Relaxed crystal structures

Ca2Al7 (C2/m), relaxed in r2SCAN:
{"group": "C2/m", "cell": {"a": 10.649, "b": 4.356, "c": 8.539, "beta": 113.02}, "sites": [["Ca", "4i", 0.4919, 0, 0.7268], ["Al", "2a", 0, 0, 0], ["Al", "4i", 0.1358, 0, 0.5605], ["Al", "4i", 0.259, 0, 0.9064], ["Al", "4i", 0.2248, 0, 0.302]]}

Li3Al2 (R-3m), relaxed in r2SCAN:
{"group": "R-3m", "cell": {"a": 4.45, "c": 14.153}, "sites": [["Li", "3a", 0, 0, 0], ["Li", "6c", 0, 0, 0.4032], ["Al", "6c", 0, 0, 0.1961]]}

Ta3Ni4 (I4/mmm), relaxed in r2SCAN:
{"group": "I4/mmm", "cell": {"a": 3.142, "c": 19.391}, "sites": [["Ta", "2a", 0, 0, 0], ["Ta", "4e", 0, 0, 0.2976], ["Ni", "4e", 0, 0, 0.1355], ["Ni", "4e", 0, 0, 0.4329]]}
